Relaxed structures from a DFT study of these cases:
- a Ge dangling bond (backed by two Ge and one O) near the interface of Al2O3 on Ge(001)
- a Ge dangling bond (backed by two Ge and one O) with P in place of the Ge near the interface of Al2O3 on Ge(001)

They can include metastable forms and reference structures, such as a clean host or a free molecule. Learned potentials proposed many of the starting structures, and made any amorphous part.

A periodic cell (Al52Ge95H3O90P), relaxed in r2SCAN:
241
Lattice="11.3521 0 0 0 11.3521 0 0.9681 0.4424 29.8057" pbc="T T T"
O 8.524 8.752 0.083
Ge 5.021 10.576 0.425
Ge 2.064 1.96 0.528
Ge 4.397 4.233 0.481
Ge 7.482 1.427 0.685
Ge 10.599 4.885 0.737
Ge 1.08 6.547 0.811
Ge 7.465 7.45 0.832
Ge 9.881 9.713 0.875
Ge 3.363 0.328 1.898
Ge 5.982 2.944 1.917
Ge 0.307 3.046 1.926
Ge 3.085 5.75 1.956
Ge 5.839 8.808 1.982
Ge 8.857 5.865 2.107
Ge 0.248 8.481 2.072
Ge 8.782 0.076 2.189
Ge 1.764 10.134 3.222
Ge 4.475 7.266 3.337
Ge 10.291 1.566 3.392
Ge 7.347 4.42 3.372
Ge 4.647 1.606 3.505
Ge 1.77 4.322 3.471
Ge 7.345 10.014 3.544
Ge 10.2 7.243 3.628
Ge 0.374 0.15 4.781
Ge 8.811 2.99 4.788
Ge 5.945 5.868 4.784
Ge 3.095 8.698 4.768
Ge 5.995 0.145 4.917
Ge 3.174 2.961 4.91
Ge 0.328 5.763 4.883
Ge 8.784 8.662 4.978
Ge 1.744 1.538 6.291
Ge 7.43 1.581 6.282
Ge 4.572 4.444 6.261
Ge 10.226 4.375 6.264
Ge 7.357 7.215 6.308
Ge 1.715 7.265 6.251
Ge 4.53 10.068 6.251
Ge 10.267 10.122 6.258
Ge 3.154 0.123 7.7
Ge 8.857 0.173 7.698
Ge 0.293 2.968 7.681
Ge 5.99 3.012 7.675
Ge 8.817 5.799 7.686
Ge 3.151 5.854 7.676
Ge 0.293 8.671 7.681
Ge 5.952 8.67 7.685
Ge 4.575 1.568 9.103
Ge 10.254 1.577 9.136
Ge 1.718 4.417 9.088
Ge 7.416 4.393 9.112
Ge 10.226 7.238 9.111
Ge 4.56 7.259 9.11
Ge 1.717 10.084 9.098
Ge 7.402 10.088 9.093
Ge 6.024 0.181 10.536
Ge 11.689 0.165 10.526
Ge 3.107 2.961 10.509
Ge 8.816 2.978 10.538
Ge 6.008 5.843 10.491
Ge 11.665 5.831 10.54
Ge 3.121 8.667 10.496
Ge 8.807 8.663 10.529
Ge 4.563 4.412 11.835
Ge 10.263 4.361 11.945
Ge 4.533 10.102 11.872
Ge 10.242 10.122 11.898
Ge 1.703 1.569 12.023
Ge 7.448 1.573 12.016
Ge 7.396 7.229 11.972
Ge 1.72 7.298 11.962
Ge 5.947 3.056 13.305
Ge 3.17 5.809 13.264
Ge 5.912 8.696 13.291
Ge 8.874 5.784 13.355
Ge 11.651 8.771 13.357
Ge 3.163 11.468 13.383
Ge 8.963 11.528 13.419
Ge 11.554 2.914 13.483
Ge 7.395 10.087 14.617
Ge 4.646 1.534 14.729
Ge 1.717 4.45 14.685
Ge 4.526 7.226 14.723
Ge 10.312 7.251 14.73
Ge 7.47 4.323 14.775
Ge 1.654 10.197 14.896
Ge 10.124 1.645 15.152
Ge 6.446 0.496 15.978
P 11.772 5.914 16.015
Ge 6.284 6.059 15.98
Ge 8.617 8.545 16.031
Ge 3.071 2.861 16.081
Ge 2.841 8.412 16.078
Ge 7.924 2.475 16.379
Ge 0.562 0.459 16.561
O 1.509 7.021 16.715
O 7.494 7.228 16.669
O 1.754 1.933 17.069
O 6.368 3.136 17.371
O 9.107 9.493 17.387
H 5.942 11.527 17.374
O 3.577 9.128 17.455
O 3.578 3.56 17.636
O 5.773 5.851 17.703
O 8.688 2.309 18.062
O 11.7 11.011 18.075
O 6.469 9.14 18.176
Al 5.235 4.225 18.384
Al 0.89 6.688 18.502
Al 6.591 7.339 18.539
Al 1.813 3.142 18.561
Al 4.78 9.169 18.677
O 1.664 5.072 18.784
Al 7.03 2.402 18.977
O 11.389 3.035 18.987
Al 8.335 9.359 18.986
O 1.182 8.275 19.056
O 5.754 1.27 19.214
O 10.694 6.163 19.333
Al 11.669 9.75 19.34
O 8.12 7.566 19.393
Al 9.847 2.196 19.539
O 5.049 7.671 19.567
O 6.591 3.947 19.724
O 4.351 4.777 19.817
O 10.041 9.152 19.84
O 4.442 10.382 19.916
Al 11.165 4.551 20.038
O 7.682 10.64 20.042
O 2.481 3.003 20.206
Al 6.003 11.287 20.216
O 8.081 1.867 20.348
Al 2.688 4.927 20.307
Al 9.765 7.417 20.324
O 10.24 0.671 20.55
O 9.746 3.708 20.694
O 1.341 10.652 20.671
Al 5.603 4.416 21.129
O 2.936 6.572 21.067
Al 3.082 10.462 21.078
O 1.044 4.95 21.267
Al 4.511 7.484 21.256
Al 8.524 11.644 21.348
Al 11.606 0.407 21.635
Al 8.379 3.096 21.611
O 5.635 6.113 21.696
O 11.154 7.368 21.708
O 8.76 6.957 21.818
Al 2.706 2.38 21.854
Al 1.38 6.596 21.914
O 3.431 0.638 22.005
O 3.5 8.978 21.997
O 6.246 11.511 21.99
O 4.55 3.283 22.052
O 6.229 8.499 22.11
O 0.951 1.868 22.304
O 7.239 4.194 22.341
Al 7.056 6.964 22.282
O 8.79 1.647 22.576
O 8.483 10.319 22.676
Al 10.028 7.089 23.049
Al 4.888 0.589 23.059
Al 6.744 9.854 23.112
O 11.256 10.865 23.146
O 2.555 3.236 23.481
O 1.705 6.687 23.578
Al 4.277 3.448 23.802
Al 3.838 9.051 23.754
O 5.094 10.365 23.866
Al 0.879 2.674 24.035
O 7.375 6.424 23.954
Al 9.742 10.232 23.969
Al 7.096 4.567 24.101
O 10.372 5.77 24.225
O 9.991 8.438 24.176
O 4.812 1.819 24.31
Al 8.849 1.816 24.286
O 10.28 2.876 24.423
O 4.424 7.585 24.385
O 5.288 4.756 24.521
Al 1.032 10.893 24.549
O 7.359 2.743 24.582
O 2.573 9.999 24.634
Al 12.121 5.906 24.719
O 7.126 9.105 24.839
O 1.304 1.215 25.04
O 9.015 11.55 25
O 0.862 4.22 25.176
Al 9.925 4.385 25.389
Al 4.895 6.327 25.434
Al 7.636 7.452 25.372
O 11.208 10.051 25.584
O 8.147 4.699 25.674
Al 10.714 8.24 25.94
Al 5.163 1.461 26.052
O 12.013 6.961 26.138
O 6.567 11.72 26.184
Al 7.293 3.229 26.338
Al 6.411 9.961 26.276
O 9.039 7.625 26.412
Al 3.233 10.129 26.36
O 3.712 0.563 26.45
O 6.334 6.87 26.471
O 2.759 3.078 26.649
Al 2.112 1.423 26.739
O 3.765 5.862 26.716
Al 8.384 11.664 26.74
O 5.641 2.972 26.824
O 8.497 2.133 26.931
Al 0.906 3.822 26.953
O 10.444 4.038 27.046
O 2.748 8.492 26.963
O 4.869 9.587 26.961
O 1.688 10.959 27.226
Al 2.141 6.815 27.268
O 7.905 9.947 27.331
Al 11.259 10.557 27.437
O 11.933 2.149 27.483
Al 3.466 4.327 27.605
O 9.977 11.727 27.58
O 10.709 8.89 27.659
Al 10.136 2.261 27.767
O 1.773 5.068 27.864
Al 8.977 8.653 27.946
Al 6.395 6.815 28.279
Al 3.88 8.604 28.43
O 6.246 5.178 28.875
O 8.002 7.449 28.907
H 5.542 10.531 28.88
O 2.606 1.354 29.005
O 2.552 7.309 28.971
Al 2.133 11.034 28.995
O 5.248 7.782 29.071
H 10.983 5.05 29.172
O 11.768 10.786 29.303
O 9.62 2.592 29.437
O 3.958 3.767 29.366
O 3.293 9.909 29.454
O 7.322 0.747 29.669

A periodic cell (Al52Ge95H3O90P, charge -1, net moment 1 μB), relaxed in r2SCAN:
241
Lattice="11.3521 0 0 0 11.3521 0 0.9681 0.4424 29.8057" pbc="T T T"
O 8.525 8.749 0.075
Ge 5.018 10.574 0.427
Ge 2.06 1.961 0.528
Ge 4.395 4.237 0.486
Ge 7.481 1.427 0.686
Ge 10.594 4.882 0.737
Ge 1.076 6.546 0.808
Ge 7.462 7.449 0.823
Ge 9.879 9.71 0.872
Ge 3.354 0.323 1.899
Ge 5.975 2.939 1.921
Ge 0.297 3.039 1.926
Ge 3.073 5.744 1.965
Ge 5.833 8.8 1.979
Ge 8.845 5.859 2.103
Ge 0.238 8.474 2.078
Ge 8.776 0.069 2.191
Ge 1.753 10.126 3.229
Ge 4.467 7.261 3.342
Ge 10.283 1.559 3.397
Ge 7.337 4.415 3.376
Ge 4.636 1.599 3.51
Ge 1.754 4.311 3.477
Ge 7.335 10.005 3.546
Ge 10.186 7.231 3.631
Ge 0.36 0.139 4.79
Ge 8.797 2.98 4.794
Ge 5.932 5.858 4.792
Ge 3.082 8.688 4.776
Ge 5.98 0.132 4.923
Ge 3.158 2.948 4.917
Ge 0.307 5.746 4.891
Ge 8.768 8.649 4.984
Ge 1.729 1.524 6.304
Ge 7.415 1.568 6.287
Ge 4.554 4.432 6.269
Ge 10.205 4.358 6.284
Ge 1.696 7.247 6.251
Ge 7.34 7.203 6.321
Ge 4.515 10.057 6.264
Ge 10.251 10.107 6.266
Ge 8.837 0.157 7.705
Ge 0.273 2.945 7.701
Ge 5.971 2.995 7.682
Ge 3.123 5.836 7.682
Ge 8.79 5.782 7.707
Ge 0.274 8.646 7.685
Ge 5.931 8.653 7.702
Ge 3.134 11.46 7.718
Ge 4.557 1.559 9.119
Ge 1.695 4.399 9.105
Ge 7.381 4.375 9.134
Ge 4.524 7.241 9.118
Ge 10.209 7.219 9.126
Ge 1.695 10.053 9.106
Ge 7.385 10.075 9.106
Ge 10.232 1.546 9.157
Ge 6.001 0.164 10.549
Ge 3.081 2.943 10.53
Ge 5.947 5.816 10.509
Ge 3.093 8.643 10.518
Ge 8.784 8.641 10.541
Ge 11.658 11.461 10.544
Ge 8.795 2.96 10.55
Ge 11.643 5.812 10.564
Ge 4.497 4.407 11.893
Ge 4.512 10.082 11.887
Ge 10.225 10.063 11.949
Ge 1.68 1.519 12.014
Ge 7.427 1.557 12.027
Ge 10.237 4.338 11.967
Ge 7.349 7.211 11.955
Ge 1.696 7.276 11.995
Ge 5.921 3.042 13.315
Ge 8.82 5.781 13.336
Ge 5.886 8.667 13.298
Ge 3.113 5.811 13.357
Ge 11.635 8.711 13.434
Ge 3.13 11.435 13.397
Ge 8.939 11.504 13.434
Ge 11.554 2.87 13.467
Ge 7.369 10.066 14.626
Ge 4.613 1.523 14.727
Ge 1.599 4.442 14.742
Ge 7.441 4.321 14.776
Ge 10.275 7.147 14.781
Ge 4.479 7.278 14.773
Ge 1.687 10.133 14.94
Ge 10.127 1.619 15.148
Ge 6.423 0.493 15.976
P 11.235 5.409 16
Ge 6.244 6.066 15.967
Ge 8.612 8.524 16.029
Ge 3.033 2.861 16.065
Ge 2.818 8.388 16.231
Ge 7.932 2.462 16.353
Ge 0.577 0.423 16.549
O 7.453 7.236 16.674
O 1.768 7.084 16.823
O 1.76 1.897 17.068
O 6.367 3.131 17.364
O 3.652 9.309 17.445
O 9.118 9.478 17.376
H 5.932 11.528 17.376
O 3.57 3.542 17.626
O 5.761 5.846 17.699
O 8.696 2.315 18.04
O 11.702 10.994 18.074
O 6.513 9.168 18.203
Al 5.232 4.22 18.366
Al 0.991 6.742 18.404
Al 6.605 7.347 18.514
Al 1.832 3.124 18.55
Al 4.819 9.219 18.68
O 1.641 5.046 18.79
Al 7.046 2.421 18.963
O 11.409 3.021 18.957
Al 8.342 9.367 18.98
O 5.768 1.298 19.24
O 1.219 8.278 19.162
O 10.743 6.207 19.267
O 8.134 7.565 19.381
Al 11.69 9.749 19.353
Al 9.87 2.219 19.51
O 5.054 7.691 19.539
O 6.609 3.965 19.714
O 4.352 4.765 19.806
O 10.047 9.168 19.835
Al 11.216 4.592 19.953
O 4.484 10.401 19.951
O 7.708 10.665 20.047
O 2.49 2.992 20.206
Al 6.032 11.314 20.232
O 8.11 1.892 20.332
Al 2.687 4.922 20.294
Al 9.797 7.419 20.285
O 10.265 0.695 20.542
O 9.775 3.75 20.639
O 1.362 10.68 20.677
Al 5.612 4.426 21.108
O 2.957 6.564 21.059
Al 3.099 10.47 21.076
Al 4.514 7.486 21.221
Al 8.564 0.32 21.331
O 1.049 4.959 21.255
Al 11.626 0.429 21.628
Al 8.419 3.138 21.573
O 5.65 6.126 21.674
O 11.162 7.38 21.693
O 8.776 6.963 21.797
Al 2.721 2.387 21.853
Al 1.387 6.611 21.879
O 3.442 0.646 22.018
O 3.51 8.979 21.991
O 6.266 11.528 22.009
O 4.575 3.291 22.05
O 6.252 8.515 22.104
O 0.967 1.883 22.315
O 7.27 4.213 22.329
Al 7.074 6.977 22.257
O 8.825 1.686 22.554
O 8.504 10.347 22.668
Al 10.039 7.101 23.027
Al 4.898 0.596 23.064
Al 6.762 9.876 23.096
O 11.271 10.884 23.141
O 2.576 3.248 23.483
O 1.706 6.705 23.55
Al 3.851 9.055 23.744
Al 4.298 3.458 23.794
O 7.384 6.439 23.939
O 5.104 10.37 23.868
Al 0.897 2.688 24.031
Al 9.758 10.247 23.957
Al 7.114 4.581 24.083
O 10.38 5.785 24.217
O 10.003 8.451 24.163
O 4.823 1.828 24.313
Al 8.867 1.833 24.263
O 10.296 2.889 24.427
O 4.428 7.596 24.399
O 5.306 4.766 24.517
Al 1.046 10.907 24.541
O 7.374 2.753 24.571
O 2.584 10.009 24.631
Al 12.133 5.922 24.697
O 7.14 9.119 24.831
O 1.317 1.228 25.044
O 9.028 11.57 24.988
O 0.876 4.238 25.171
Al 9.938 4.401 25.38
Al 4.907 6.332 25.432
Al 7.644 7.464 25.357
O 11.22 10.062 25.576
O 8.158 4.71 25.663
Al 10.721 8.25 25.923
Al 5.171 1.47 26.052
O 12.026 6.974 26.123
O 6.575 11.729 26.178
Al 7.305 3.238 26.323
Al 6.419 9.971 26.264
O 9.047 7.632 26.399
Al 3.244 10.137 26.353
O 3.721 0.573 26.454
O 6.346 6.876 26.465
Al 2.119 1.433 26.744
O 2.764 3.087 26.655
O 3.776 5.87 26.717
Al 8.394 11.676 26.726
O 5.656 2.98 26.82
O 8.501 2.144 26.933
Al 0.912 3.835 26.947
O 10.45 4.051 27.041
O 2.755 8.502 26.962
O 4.878 9.596 26.956
O 1.694 10.966 27.224
Al 2.145 6.826 27.261
O 7.915 9.957 27.32
Al 11.265 10.564 27.428
O 11.937 2.163 27.483
Al 3.466 4.339 27.609
O 10.714 8.897 27.647
O 9.986 11.737 27.571
Al 10.139 2.271 27.764
O 1.775 5.082 27.859
Al 8.983 8.658 27.934
Al 6.397 6.819 28.272
Al 3.884 8.611 28.428
O 6.244 5.187 28.881
O 8.005 7.453 28.893
H 5.548 10.533 28.876
O 2.606 1.357 29.001
O 2.551 7.317 28.97
Al 2.135 11.036 28.993
O 5.252 7.787 29.064
H 10.981 5.048 29.169
O 11.77 10.785 29.302
O 9.62 2.591 29.437
O 3.955 3.771 29.367
O 3.297 9.915 29.453
O 7.32 0.747 29.673

A periodic cell (Al52Ge95H3O90P), relaxed in r2SCAN:
241
Lattice="11.3521 0 0 0 11.3521 0 0.9681 0.4424 29.8057" pbc="T T T"
O 8.529 8.751 0.08
Ge 5.014 10.58 0.416
Ge 2.061 1.96 0.526
Ge 4.395 4.235 0.482
Ge 7.483 1.43 0.678
Ge 10.593 4.885 0.726
Ge 1.075 6.547 0.804
Ge 7.463 7.453 0.82
Ge 9.881 9.713 0.869
Ge 3.357 0.328 1.897
Ge 5.979 2.944 1.919
Ge 0.3 3.047 1.919
Ge 3.075 5.75 1.959
Ge 5.833 8.808 1.969
Ge 8.849 5.865 2.097
Ge 0.244 8.479 2.074
Ge 8.778 0.075 2.187
Ge 1.757 10.136 3.219
Ge 4.468 7.272 3.329
Ge 10.284 1.57 3.385
Ge 7.34 4.425 3.368
Ge 4.638 1.608 3.504
Ge 1.754 4.321 3.471
Ge 7.332 10.016 3.538
Ge 10.185 7.241 3.623
Ge 0.364 0.153 4.779
Ge 8.804 2.995 4.786
Ge 5.935 5.873 4.782
Ge 3.087 8.702 4.767
Ge 5.983 0.144 4.92
Ge 3.163 2.963 4.912
Ge 0.307 5.757 4.887
Ge 8.771 8.663 4.978
Ge 1.7 7.262 6.234
Ge 1.731 1.539 6.293
Ge 7.421 1.587 6.272
Ge 10.207 4.371 6.282
Ge 4.56 4.451 6.258
Ge 7.341 7.217 6.31
Ge 4.516 10.071 6.258
Ge 10.255 10.127 6.253
Ge 3.136 0.128 7.715
Ge 8.842 0.179 7.696
Ge 0.283 2.961 7.701
Ge 5.983 3.018 7.671
Ge 8.791 5.802 7.705
Ge 3.125 5.857 7.674
Ge 0.285 8.67 7.67
Ge 5.932 8.667 7.699
Ge 4.564 1.589 9.098
Ge 1.707 4.42 9.097
Ge 7.382 4.397 9.133
Ge 10.224 7.244 9.1
Ge 4.52 7.259 9.114
Ge 1.7 10.071 9.102
Ge 7.389 10.096 9.087
Ge 10.235 1.565 9.152
Ge 5.995 0.185 10.527
Ge 3.111 2.98 10.532
Ge 5.938 5.835 10.519
Ge 11.65 5.839 10.548
Ge 3.09 8.661 10.533
Ge 8.804 8.675 10.52
Ge 8.809 2.989 10.557
Ge 11.666 11.486 10.553
Ge 4.494 4.449 11.932
Ge 7.375 7.233 11.911
Ge 4.519 10.107 11.877
Ge 1.706 1.549 11.996
Ge 7.419 1.575 11.997
Ge 10.253 4.381 11.959
Ge 1.697 7.28 11.999
Ge 10.251 10.071 11.953
Ge 5.939 3.054 13.334
Ge 8.859 5.853 13.343
Ge 5.935 8.703 13.267
Ge 3.087 5.835 13.429
Ge 3.131 11.461 13.414
Ge 8.92 11.523 13.421
Ge 11.643 2.98 13.463
Ge 11.615 8.688 13.474
Ge 7.386 10.079 14.645
Ge 4.602 1.552 14.747
Ge 7.51 4.339 14.736
Ge 4.535 7.331 14.716
Ge 1.534 4.56 14.901
Ge 10.283 7.138 14.881
Ge 1.713 10.083 14.924
Ge 10.221 1.635 14.995
Ge 6.37 0.448 16.001
Ge 6.279 6.078 15.985
Ge 3.028 2.923 16.075
Ge 8.629 8.552 16.063
P 11.12 5.437 16.178
Ge 2.928 8.37 16.343
Ge 7.801 2.46 16.426
Ge 0.607 0.463 16.587
O 7.454 7.263 16.681
O 2.269 6.879 16.9
O 1.763 1.901 17.067
O 6.347 3.131 17.364
O 3.715 9.45 17.44
O 9.117 9.512 17.409
H 5.891 11.54 17.417
O 3.59 3.523 17.648
O 5.777 5.842 17.699
O 8.665 2.28 18.039
O 11.628 11.098 18.104
Al 0.914 6.622 18.156
O 6.529 9.174 18.217
Al 5.201 4.235 18.387
Al 6.598 7.353 18.534
Al 1.805 3.093 18.575
O 1.021 8.281 18.717
Al 4.846 9.252 18.705
O 1.592 4.972 18.776
Al 7.03 2.409 19.006
O 11.387 2.965 18.966
Al 8.336 9.363 19.017
O 5.764 1.272 19.224
O 10.716 6.159 19.292
Al 11.624 9.723 19.269
O 8.126 7.553 19.388
Al 9.858 2.186 19.536
O 5.039 7.7 19.527
O 6.565 3.958 19.702
O 4.33 4.785 19.82
O 10.025 9.155 19.867
Al 11.209 4.567 19.958
O 4.49 10.403 19.985
O 7.697 10.662 20.072
O 2.495 2.967 20.204
Al 2.655 4.926 20.268
Al 9.799 7.385 20.28
Al 6.031 11.32 20.266
O 8.097 1.89 20.354
O 10.245 0.664 20.555
O 1.35 10.604 20.635
O 9.777 3.717 20.659
O 2.906 6.592 21.001
Al 5.595 4.423 21.124
Al 3.088 10.456 21.087
Al 4.484 7.474 21.208
O 1.052 4.923 21.261
Al 8.556 11.654 21.362
Al 11.626 0.376 21.611
Al 8.429 3.122 21.609
O 5.633 6.132 21.671
O 11.173 7.372 21.69
O 8.775 6.946 21.799
Al 2.706 2.371 21.853
Al 1.376 6.571 21.887
O 3.428 0.627 22.026
O 3.505 8.961 21.993
O 6.266 11.543 22.031
O 4.565 3.28 22.054
O 6.259 8.519 22.102
O 0.96 1.841 22.3
O 7.256 4.204 22.321
Al 7.068 6.977 22.257
O 8.823 1.667 22.573
O 8.5 10.333 22.687
Al 10.041 7.093 23.023
Al 4.886 0.587 23.079
Al 6.761 9.864 23.115
O 11.276 10.848 23.134
O 2.558 3.228 23.478
O 1.732 6.66 23.549
Al 3.851 9.04 23.746
Al 4.28 3.446 23.798
O 7.371 6.429 23.937
O 5.1 10.358 23.873
Al 0.882 2.665 24.023
Al 9.762 10.231 23.968
Al 7.105 4.572 24.082
O 10.386 5.774 24.211
O 10.003 8.435 24.166
O 4.81 1.821 24.323
Al 8.86 1.819 24.283
O 10.292 2.877 24.425
O 4.431 7.585 24.401
O 5.296 4.753 24.516
Al 1.046 10.888 24.537
O 7.366 2.745 24.57
O 2.584 9.992 24.631
Al 12.137 5.904 24.696
O 7.136 9.107 24.842
O 1.311 1.21 25.037
O 9.029 11.554 24.998
O 0.87 4.22 25.17
Al 9.94 4.393 25.378
Al 4.907 6.32 25.432
Al 7.642 7.449 25.358
O 11.216 10.051 25.575
O 8.158 4.703 25.658
Al 10.723 8.234 25.924
Al 5.168 1.464 26.059
O 12.03 6.962 26.119
O 6.572 11.721 26.185
Al 7.303 3.233 26.322
Al 6.417 9.961 26.272
O 9.046 7.62 26.4
Al 3.243 10.125 26.353
O 3.719 0.56 26.457
O 6.345 6.864 26.469
O 2.767 3.074 26.648
Al 2.115 1.42 26.729
O 3.777 5.86 26.718
Al 8.392 11.665 26.732
O 5.654 2.975 26.827
O 8.504 2.136 26.922
Al 0.912 3.823 26.944
O 10.45 4.042 27.041
O 2.756 8.492 26.965
O 4.877 9.587 26.97
O 1.692 10.956 27.224
Al 2.15 6.814 27.258
O 7.912 9.949 27.328
Al 11.263 10.555 27.425
O 11.938 2.15 27.478
Al 3.47 4.325 27.602
O 10.715 8.886 27.648
O 9.983 11.728 27.579
Al 10.141 2.264 27.757
O 1.779 5.067 27.86
Al 8.983 8.649 27.927
Al 6.398 6.815 28.274
Al 3.888 8.605 28.429
O 6.251 5.182 28.885
O 8.007 7.45 28.897
H 5.538 10.544 28.866
O 2.606 1.35 29.009
O 2.557 7.306 28.969
Al 2.137 11.029 28.989
O 5.255 7.781 29.074
H 10.977 5.048 29.16
O 11.771 10.78 29.302
O 9.622 2.593 29.431
O 3.959 3.765 29.368
O 3.296 9.906 29.46
O 7.318 0.752 29.671
